Relaxed structures from a DFT study of interstitial Mg at the threading mixed (a+c) dislocation in GaN (P63mc)

They can include metastable forms and reference structures, such as a clean host or a free molecule. Learned potentials proposed many of the starting structures, and made any amorphous part.

The defect in the dipole's cell (Ga336MgN336, charge +1, net moment 1 μB), relaxed in r2SCAN:
673
Lattice="19.2073 -19.3712 2.4399 18.9034 19.3712 -3.2153 0 0 10.3674" pbc="T T T"
N 21.724 9.211 -1.768
N 16.991 11.969 -1.826
N 23.359 11.991 -1.782
N 15.684 14.788 -1.764
N 20.202 11.975 -1.735
N 18.835 14.755 -1.619
N 21.977 14.759 -1.615
Ga 28.037 7.456 -1.507
Ga 13.676 10.183 -1.547
Ga 15.294 7.298 -1.378
Ga 26.454 10.167 -1.369
N 20.679 17.541 -1.4
N 17.522 17.576 -1.379
Ga 16.912 10.105 -1.254
Ga 15.399 12.957 -1.267
Ga 24.915 7.424 -1.2
Ga 23.311 10.157 -1.171
Ga 24.955 12.919 -1.176
Ga 26.618 4.715 -1.13
Ga 18.553 7.346 -1.136
Ga 21.76 7.388 -1.083
Ga 20.131 10.126 -1.134
Ga 18.614 12.889 -1.095
Ga 21.803 12.906 -1.07
Ga 17.287 15.681 -0.952
Ga 20.328 4.615 -0.919
Ga 23.501 4.654 -0.945
Ga 20.435 15.676 -0.904
Ga 28.61 2.066 -0.781
Ga 22.278 1.875 -0.651
Ga 25.431 1.935 -0.712
Ga 19.143 18.458 -0.67
Ga 35.353 0.972 -0.582
Ga 32.17 1.224 -0.589
Ga 19.123 1.832 -0.638
Ga 27.264 -0.755 -0.415
N 32.606 4.817 -0.375
N 7.087 4.649 -0.28
Ga 12.849 0.548 -0.132
Ga 34.174 3.771 -0.095
N 10.361 4.587 -0.113
N 8.863 7.406 -0.07
Ga 6.748 0.92 0.047
Ga 9.89 0.851 0.032
Ga 3.588 0.926 0.068
N 10.526 10.229 0.088
N 12.122 7.337 0.219
Ga 16.767 -3.795 0.301
Ga 5.453 3.702 0.268
Ga 8.662 3.673 0.332
N 29.536 4.831 0.262
N 13.725 4.416 0.405
Ga 7.211 6.475 0.449
N 27.973 7.484 0.433
N 13.741 10.177 0.428
Ga 11.932 3.584 0.558
Ga 10.43 6.423 0.637
N 15.334 7.286 0.595
N 26.408 10.19 0.575
Ga 31.204 -6.303 0.706
N 12.199 -4.771 0.72
Ga 31.202 4.212 0.673
N 24.893 7.419 0.746
N 16.936 10.112 0.712
N 15.43 12.972 0.715
Ga 15.387 -6.585 0.823
N 26.592 4.694 0.812
N 18.571 7.327 0.827
N 20.13 10.131 0.823
N 23.288 10.167 0.779
N 24.908 12.952 0.772
N 10.644 -7.437 0.882
N 17.123 4.509 0.921
Ga 29.597 6.64 0.887
N 21.762 7.375 0.871
Ga 12.086 9.215 0.865
N 18.611 12.915 0.867
N 21.776 12.93 0.884
N 20.357 4.582 1.04
N 23.515 4.629 1.006
Ga 13.676 6.296 1.02
N 17.273 15.737 1.02
N 33.596 -1.512 1.094
Ga 28.018 9.288 1.063
Ga 13.759 12.022 1.099
N 20.399 15.715 1.05
N 7.561 -7.387 1.239
Ga 13.838 -4.056 1.179
N 25.485 1.901 1.246
N 28.717 2.016 1.182
Ga 15.294 9.167 1.203
Ga 12.274 -6.58 1.33
N 9.236 -4.664 1.268
N 30.544 -1.279 1.304
N 16.002 1.648 1.34
N 19.155 1.786 1.321
N 22.319 1.841 1.306
Ga 26.5 6.541 1.315
Ga 24.885 9.252 1.346
N 19.099 18.506 1.282
N 35.389 1.069 1.374
N 32.164 1.322 1.367
Ga 28.189 3.853 1.398
Ga 16.955 6.4 1.406
Ga 18.528 9.191 1.418
Ga 16.983 11.961 1.386
Ga 10.693 -9.236 1.499
N 6.188 -4.607 1.504
Ga 30.836 -3.241 1.537
N 27.298 -0.755 1.534
Ga 20.192 6.45 1.549
Ga 23.37 6.485 1.519
Ga 21.729 9.223 1.464
Ga 20.191 11.969 1.492
Ga 23.361 11.991 1.453
Mg 33.577 -3.42 1.561
N 11.206 -1.98 1.559
N 21.047 -0.956 1.634
N 24.196 -0.908 1.587
Ga 15.592 3.52 1.576
Ga 18.811 14.739 1.613
Ga 21.96 14.746 1.619
Ga 15.682 14.77 1.562
N 8.076 -1.844 1.687
N 14.753 -1.359 1.692
N 17.881 -1.05 1.705
Ga 18.8 3.657 1.735
Ga 25.121 3.752 1.675
Ga 9.171 -6.5 1.781
Ga 10.836 -3.817 1.848
N 28.956 -3.421 1.783
N 4.928 -1.826 1.774
Ga 35.231 -0.808 1.814
N 12.83 0.579 1.797
Ga 21.986 3.704 1.758
N 34.126 3.845 1.841
Ga 17.502 17.547 1.842
Ga 20.655 17.52 1.831
N 22.954 -3.703 1.899
N 26.092 -3.658 1.906
Ga 32.159 -0.551 1.946
N 19.831 -3.744 1.993
N 6.773 0.949 2
N 9.906 0.892 1.983
N 3.615 0.951 2.023
Ga 23.951 0.966 2.018
Ga 27.146 1.106 1.975
N 23.074 -14.724 2.129
N 24.782 -6.462 2.124
Ga 7.787 -3.701 2.14
Ga 17.655 0.837 2.089
Ga 20.787 0.918 2.057
N 19.904 -14.722 2.204
N 24.824 -11.972 2.243
N 23.254 -9.232 2.24
N 21.596 -6.489 2.16
N 16.748 -3.878 2.237
Ga 14.65 0.585 2.239
Ga 30.486 1.933 2.168
Ga 33.857 1.99 2.161
N 5.477 3.728 2.226
N 21.625 -11.984 2.266
N 20.08 -9.252 2.346
N 26.473 -9.208 2.293
N 28.025 -6.407 2.263
Ga 4.671 -3.685 2.27
Ga 22.671 -1.832 2.346
Ga 25.816 -1.77 2.309
Ga 28.859 -1.586 2.285
N 8.694 3.71 2.294
N 16.782 -14.667 2.405
N 18.47 -11.975 2.433
N 18.457 -6.538 2.354
Ga 19.524 -1.879 2.416
Ga 12.876 -1.391 2.399
Ga 9.718 -0.993 2.386
N 7.232 6.494 2.408
Ga 16.374 -2.032 2.519
Ga 3.387 -0.915 2.511
Ga 6.546 -0.921 2.46
N 11.967 3.609 2.516
N 31.042 3.809 2.494
Ga 19.629 -18.446 2.557
N 16.933 -9.255 2.611
Ga 24.565 -4.589 2.612
N 10.466 6.441 2.603
Ga 21.485 -15.681 2.738
N 31.405 -6.276 2.711
Ga 21.435 -4.625 2.657
Ga 27.749 -4.527 2.698
Ga 11.568 1.712 2.713
Ga 8.397 1.828 2.728
Ga 5.231 1.859 2.721
N 15.345 -11.925 2.752
Ga 23.208 -7.379 2.811
N 15.331 -6.558 2.761
Ga 18.359 -4.684 2.838
Ga 2.069 1.854 2.754
N 29.541 6.551 2.825
N 12.123 9.207 2.838
Ga 18.347 -15.676 2.859
Ga 20.061 -12.92 2.945
Ga 23.22 -12.908 2.851
Ga 21.684 -10.158 2.926
Ga 24.86 -10.132 2.893
Ga 20.067 -7.415 2.93
Ga 26.408 -7.342 2.852
Ga 7.106 4.62 2.942
Ga 32.692 4.679 2.896
Ga 28.081 -10.103 3.02
N 13.786 -9.237 3.008
N 13.72 -3.772 2.996
N 13.736 6.306 2.999
N 27.971 9.248 3.003
Ga 18.544 -10.167 3.112
Ga 29.692 -7.247 3.123
Ga 10.365 4.542 3.1
Ga 8.848 7.383 3.145
N 13.744 12.066 3.073
Ga 16.939 -12.89 3.185
N 12.208 -11.889 3.206
Ga 16.958 -7.439 3.223
N 15.318 9.174 3.175
N 12.213 -6.523 3.269
Ga 15.305 -4.72 3.318
N 28.102 3.74 3.346
N 26.451 6.485 3.259
N 24.86 9.23 3.292
Ga 10.483 10.188 3.295
Ga 15.415 -10.133 3.445
N 10.637 -9.203 3.44
N 16.981 6.384 3.371
Ga 12.081 7.305 3.429
N 18.541 9.19 3.379
N 21.724 9.212 3.416
N 16.992 11.984 3.353
N 20.199 11.979 3.449
N 23.358 11.992 3.402
N 33.428 -3.481 3.54
N 15.535 3.528 3.515
Ga 29.665 4.785 3.542
N 20.185 6.426 3.505
N 23.341 6.449 3.469
N 15.603 14.816 3.516
Ga 13.85 -12.766 3.602
Ga 31.827 -4.527 3.579
N 25.067 3.686 3.622
Ga 13.756 4.424 3.639
Ga 13.689 10.16 3.649
N 18.8 14.763 3.573
N 21.967 14.76 3.572
Ga 13.836 -7.44 3.665
N 9.11 -6.458 3.724
N 18.763 3.626 3.693
N 21.943 3.659 3.712
Ga 28.033 7.462 3.681
N 10.74 -3.731 3.782
N 35.184 -0.782 3.771
Ga 15.3 7.292 3.809
Ga 26.453 10.169 3.817
N 20.67 17.54 3.786
N 17.502 17.576 3.801
Ga 12.266 -10.095 3.869
N 32.128 -0.579 3.875
N 27.08 0.991 3.929
Ga 16.915 10.108 3.931
Ga 15.387 12.919 3.938
Ga 12.35 -4.723 3.967
N 17.611 0.794 4.039
N 20.739 0.866 4.011
N 23.895 0.905 3.974
N 30.313 1.363 3.984
Ga 18.554 7.347 4.049
Ga 24.914 7.426 3.985
Ga 23.31 10.158 4.013
Ga 24.954 12.919 4.009
Ga 10.711 -7.411 4.128
N 7.719 -3.65 4.085
N 33.851 2.079 4.112
Ga 17.079 4.56 4.136
Ga 26.614 4.717 4.059
Ga 21.761 7.388 4.102
Ga 20.131 10.129 4.051
Ga 18.612 12.893 4.095
Ga 21.802 12.906 4.115
N 4.618 -3.643 4.22
N 28.963 -1.742 4.22
N 14.614 0.555 4.172
Ga 23.503 4.652 4.24
N 22.637 -1.885 4.299
N 25.807 -1.833 4.264
Ga 33.562 -1.697 4.336
N 12.823 -1.317 4.333
N 9.658 -0.94 4.344
Ga 20.33 4.614 4.265
Ga 17.256 15.703 4.268
Ga 20.419 15.676 4.283
N 19.481 -1.936 4.37
N 6.487 -0.873 4.415
Ga 28.586 2.074 4.408
N 19.653 -18.411 4.513
Ga 7.586 -7.381 4.481
Ga 9.267 -4.686 4.513
N 16.376 -2.112 4.469
N 3.335 -0.871 4.464
Ga 19.128 1.829 4.546
Ga 22.285 1.871 4.533
Ga 25.441 1.921 4.476
Ga 19.13 18.458 4.514
N 21.404 -4.667 4.607
N 24.589 -4.623 4.568
Ga 35.381 0.99 4.606
Ga 32.243 1.226 4.645
Ga 15.979 1.722 4.563
N 21.5 -15.655 4.69
Ga 6.181 -4.619 4.743
N 27.88 -4.553 4.67
Ga 30.334 -0.544 4.656
N 11.506 1.798 4.67
N 2.021 1.895 4.707
N 5.187 1.899 4.675
N 8.358 1.877 4.684
N 18.348 -15.63 4.808
N 23.227 -12.89 4.804
N 24.866 -10.125 4.85
N 23.192 -7.392 4.766
N 26.419 -7.351 4.814
N 18.287 -4.745 4.781
Ga 11.154 -2.066 4.794
Ga 24.187 -0.882 4.819
Ga 27.329 -0.801 4.794
N 32.557 4.76 4.822
N 20.05 -12.9 4.894
N 21.668 -10.154 4.876
N 20.022 -7.436 4.877
Ga 8.045 -1.876 4.915
Ga 14.726 -1.278 4.931
Ga 17.864 -0.989 4.928
Ga 21.03 -0.92 4.862
N 7.086 4.646 4.903
N 28.103 -10.108 4.985
Ga 4.901 -1.847 5.004
N 16.897 -12.873 5.127
N 18.503 -10.17 5.056
N 29.719 -7.291 5.088
Ga 22.963 -3.674 5.128
Ga 26.155 -3.625 5.117
Ga 12.851 0.548 5.051
Ga 34.174 3.775 5.098
N 10.361 4.585 5.071
N 8.86 7.398 5.111
N 16.885 -7.477 5.166
Ga 19.829 -3.707 5.227
Ga 6.75 0.921 5.231
Ga 9.892 0.851 5.216
Ga 18.127 -17.487 5.28
N 15.187 -4.814 5.254
Ga 3.593 0.927 5.253
N 10.515 10.205 5.267
Ga 19.961 -14.75 5.44
Ga 23.112 -14.748 5.358
N 15.347 -10.17 5.386
Ga 21.598 -6.464 5.391
Ga 24.772 -6.436 5.351
N 31.325 -4.431 5.389
Ga 29.476 -3.619 5.353
N 12.121 7.333 5.403
N 13.751 -12.861 5.542
Ga 21.656 -11.991 5.5
Ga 24.833 -11.979 5.47
Ga 23.26 -9.219 5.469
Ga 26.458 -9.2 5.516
Ga 28.002 -6.408 5.469
Ga 16.774 -3.795 5.485
Ga 5.454 3.701 5.452
Ga 8.662 3.672 5.516
N 29.557 4.793 5.471
Ga 16.855 -14.716 5.643
Ga 20.105 -9.243 5.583
N 13.759 -7.482 5.604
Ga 18.478 -6.511 5.595
N 13.728 4.415 5.59
Ga 7.208 6.471 5.632
N 27.981 7.47 5.619
N 13.726 10.184 5.621
Ga 18.519 -11.992 5.672
Ga 11.933 3.583 5.741
N 12.201 -10.138 5.808
Ga 10.429 6.42 5.821
N 15.332 7.289 5.781
N 26.41 10.185 5.76
Ga 16.975 -9.27 5.854
Ga 31.28 -6.334 5.938
N 12.201 -4.77 5.904
Ga 31.185 4.062 5.93
N 24.896 7.416 5.93
N 16.931 10.117 5.894
N 15.399 12.949 5.894
Ga 15.397 -11.977 6
Ga 15.389 -6.585 6.007
N 26.598 4.684 6.001
N 18.571 7.329 6.011
N 20.127 10.133 6.007
N 23.288 10.166 5.963
N 24.907 12.95 5.957
N 10.645 -7.436 6.066
N 17.123 4.511 6.106
Ga 29.605 6.611 6.075
N 21.763 7.375 6.055
Ga 12.081 9.211 6.05
N 18.595 12.916 6.053
N 21.77 12.93 6.068
N 20.357 4.583 6.224
N 23.517 4.625 6.19
Ga 13.675 6.296 6.204
Ga 28.02 9.278 6.246
N 17.191 15.738 6.208
N 20.368 15.711 6.235
Ga 13.841 -9.267 6.253
N 33.543 -1.652 6.285
N 28.648 1.994 6.35
Ga 13.708 12.055 6.285
Ga 12.272 -11.925 6.45
N 7.56 -7.386 6.423
Ga 13.84 -4.055 6.362
N 25.478 1.882 6.432
Ga 15.285 9.176 6.386
Ga 12.275 -6.579 6.515
N 9.236 -4.664 6.452
N 16.002 1.648 6.524
N 19.155 1.786 6.504
N 22.317 1.838 6.489
Ga 26.503 6.533 6.499
Ga 24.886 9.25 6.529
N 19.081 18.501 6.466
Ga 33.283 -3.528 6.57
N 30.309 -0.57 6.586
N 35.373 1.037 6.565
N 32.241 1.311 6.567
Ga 28.189 3.826 6.602
Ga 16.954 6.403 6.59
Ga 18.524 9.194 6.602
Ga 21.727 9.224 6.647
Ga 16.963 11.967 6.578
Ga 23.358 11.992 6.637
Ga 10.693 -9.234 6.684
N 6.184 -4.606 6.689
N 11.206 -1.98 6.743
N 27.321 -0.834 6.732
Ga 20.192 6.45 6.732
Ga 23.371 6.482 6.702
Ga 20.182 11.973 6.676
Ga 15.524 14.777 6.677
N 21.05 -0.958 6.817
N 24.203 -0.917 6.773
Ga 15.589 3.521 6.757
Ga 18.759 14.743 6.793
Ga 21.941 14.748 6.801
N 8.075 -1.844 6.872
N 14.754 -1.359 6.876
N 17.882 -1.05 6.888
Ga 18.799 3.658 6.918
Ga 21.987 3.702 6.941
Ga 25.124 3.741 6.857
Ga 9.171 -6.499 6.966
Ga 10.836 -3.817 7.032
N 4.924 -1.827 6.959
Ga 35.2 -0.845 7.002
N 12.83 0.579 6.98
N 34.141 3.852 7.03
Ga 17.48 17.539 7.03
Ga 20.642 17.519 7.012
N 22.976 -3.706 7.08
N 26.147 -3.667 7.067
Ga 32.129 -0.62 7.101
N 18.076 -17.444 7.233
N 19.839 -3.745 7.175
N 3.613 0.95 7.207
N 6.772 0.948 7.184
N 9.906 0.892 7.167
Ga 20.785 0.916 7.24
Ga 23.944 0.957 7.202
Ga 27.126 1.047 7.151
Ga 30.345 1.407 7.217
N 23.075 -14.723 7.312
N 21.599 -6.49 7.342
N 24.788 -6.466 7.309
Ga 7.785 -3.701 7.324
N 29.387 -3.565 7.291
Ga 17.654 0.837 7.272
N 19.906 -14.718 7.388
N 21.625 -11.983 7.45
N 24.822 -11.974 7.426
N 23.254 -9.231 7.422
N 28.026 -6.441 7.427
N 16.751 -3.879 7.42
Ga 28.975 -1.662 7.417
Ga 14.65 0.585 7.423
Ga 33.856 2.001 7.365
N 5.476 3.725 7.409
N 20.079 -9.252 7.529
N 26.47 -9.212 7.476
N 18.456 -6.54 7.537
Ga 4.665 -3.685 7.456
Ga 22.673 -1.836 7.526
Ga 25.825 -1.788 7.495
N 8.694 3.709 7.478
N 16.778 -14.665 7.586
N 18.466 -11.975 7.617
Ga 19.525 -1.88 7.598
Ga 12.876 -1.39 7.582
Ga 9.717 -0.993 7.57
Ga 6.543 -0.922 7.644
N 7.229 6.49 7.592
Ga 19.641 -18.443 7.742
Ga 16.375 -2.032 7.702
Ga 3.382 -0.916 7.695
N 11.967 3.61 7.7
N 31.069 3.751 7.749
N 16.926 -9.262 7.795
Ga 21.445 -4.626 7.838
Ga 24.59 -4.592 7.785
Ga 27.778 -4.545 7.804
N 10.465 6.441 7.787
Ga 21.486 -15.679 7.921
N 15.327 -11.945 7.939
N 15.33 -6.56 7.945
N 31.333 -6.313 7.903
Ga 11.568 1.711 7.896
Ga 8.396 1.827 7.912
Ga 2.066 1.851 7.939
Ga 5.229 1.857 7.905
Ga 18.349 -15.668 8.045
Ga 23.219 -12.909 8.034
Ga 23.209 -7.379 7.995
Ga 26.406 -7.346 8.039
Ga 18.362 -4.685 8.02
N 29.544 6.545 8.009
N 12.112 9.213 8.024
Ga 20.061 -12.918 8.129
Ga 21.683 -10.157 8.109
Ga 24.857 -10.134 8.076
Ga 20.068 -7.415 8.114
Ga 7.105 4.618 8.126
Ga 32.679 4.691 8.061
Ga 28.073 -10.116 8.203
N 13.782 -9.242 8.192
N 13.721 -3.774 8.179
N 13.733 6.309 8.182
N 27.972 9.245 8.186
Ga 18.542 -10.167 8.296
Ga 29.654 -7.283 8.299
Ga 10.364 4.541 8.284
Ga 8.845 7.378 8.33
N 13.701 12.111 8.255
Ga 16.935 -12.889 8.369
N 12.201 -11.899 8.387
Ga 16.955 -7.443 8.407
N 26.452 6.484 8.442
N 15.307 9.185 8.357
N 12.213 -6.525 8.453
Ga 15.306 -4.722 8.501
Ga 31.325 -4.441 8.508
N 33.123 -3.579 8.517
N 28.102 3.727 8.541
N 24.86 9.229 8.475
Ga 10.466 10.185 8.482
Ga 15.407 -10.146 8.629
N 10.637 -9.207 8.625
N 16.977 6.387 8.555
Ga 12.079 7.309 8.612
N 18.54 9.187 8.562
N 15.532 3.529 8.697
Ga 29.686 4.754 8.687
N 20.184 6.426 8.689
N 23.341 6.45 8.652
Ga 13.825 -12.808 8.783
Ga 13.835 -7.444 8.849
N 25.064 3.691 8.802
Ga 13.754 4.426 8.822
N 9.11 -6.46 8.908
N 35.148 -0.818 8.944
N 18.76 3.628 8.876
N 21.941 3.66 8.895
N 10.739 -3.732 8.966
N 32.114 -0.621 9.023
Ga 12.265 -10.106 9.054
N 27.066 1.011 9.111
Ga 12.35 -4.724 9.151
N 17.607 0.796 9.222
N 20.733 0.869 9.194
N 23.887 0.91 9.158
N 30.272 1.248 9.167
Ga 10.711 -7.414 9.311
N 7.715 -3.652 9.269
N 33.82 2.066 9.317
Ga 17.075 4.562 9.318
N 4.607 -3.644 9.405
N 28.848 -1.705 9.359
N 14.611 0.556 9.356
N 22.613 -1.886 9.48
N 25.761 -1.836 9.454
Ga 33.517 -1.725 9.531
N 12.821 -1.316 9.516
N 9.656 -0.94 9.528
N 19.47 -1.935 9.552
N 3.327 -0.873 9.648
N 6.483 -0.874 9.599
N 19.65 -18.415 9.697
Ga 7.585 -7.384 9.665
Ga 9.265 -4.687 9.697
N 24.503 -4.639 9.74
N 27.598 -4.646 9.744
N 16.371 -2.112 9.652
Ga 15.976 1.724 9.746
N 21.372 -4.673 9.787
Ga 30.353 -0.671 9.827
N 21.499 -15.658 9.874
N 23.175 -7.403 9.949
Ga 6.175 -4.619 9.926
N 11.504 1.798 9.854
N 2.013 1.892 9.891
N 5.183 1.899 9.859
N 8.356 1.877 9.868
N 18.346 -15.64 9.993
N 23.225 -12.894 9.988
N 24.857 -10.135 10.033
N 26.389 -7.375 10.003
N 18.275 -4.746 9.964
Ga 11.153 -2.066 9.977
Ga 21.015 -0.917 10.045
Ga 24.155 -0.875 10
N 20.049 -12.905 10.078
N 21.663 -10.159 10.059
N 20.015 -7.439 10.061
Ga 8.043 -1.876 10.099
Ga 14.723 -1.277 10.114
Ga 17.857 -0.988 10.111
N 18.503 -10.17 10.24
N 28.093 -10.118 10.169
Ga 28.983 -3.486 10.2
Ga 4.895 -1.847 10.187
N 16.903 -12.87 10.31
N 16.883 -7.476 10.349
N 29.661 -7.309 10.275
N 30.816 -4.439 10.348
Ga 22.916 -3.674 10.312
Ga 26.024 -3.637 10.315
N 15.183 -4.815 10.437
Ga 19.811 -3.707 10.411
Ga 18.116 -17.501 10.462
Ga 23.111 -14.751 10.542
Ga 24.749 -6.444 10.533
Ga 19.96 -14.755 10.623
N 15.35 -10.164 10.568
Ga 21.588 -6.466 10.575
N 13.76 -12.844 10.72
Ga 21.654 -11.995 10.683
Ga 24.83 -11.985 10.653
Ga 23.254 -9.225 10.653
Ga 26.447 -9.212 10.699
Ga 27.951 -6.407 10.661
Ga 16.862 -14.712 10.829
Ga 20.104 -9.244 10.766
N 13.758 -7.482 10.788
Ga 18.474 -6.511 10.778
Ga 18.521 -11.991 10.856
N 12.201 -10.138 10.993
Ga 16.976 -9.268 11.037
Ga 15.401 -11.971 11.177
Ga 13.841 -9.268 11.436
Ga 12.273 -11.929 11.63
N 18.056 -17.457 12.414
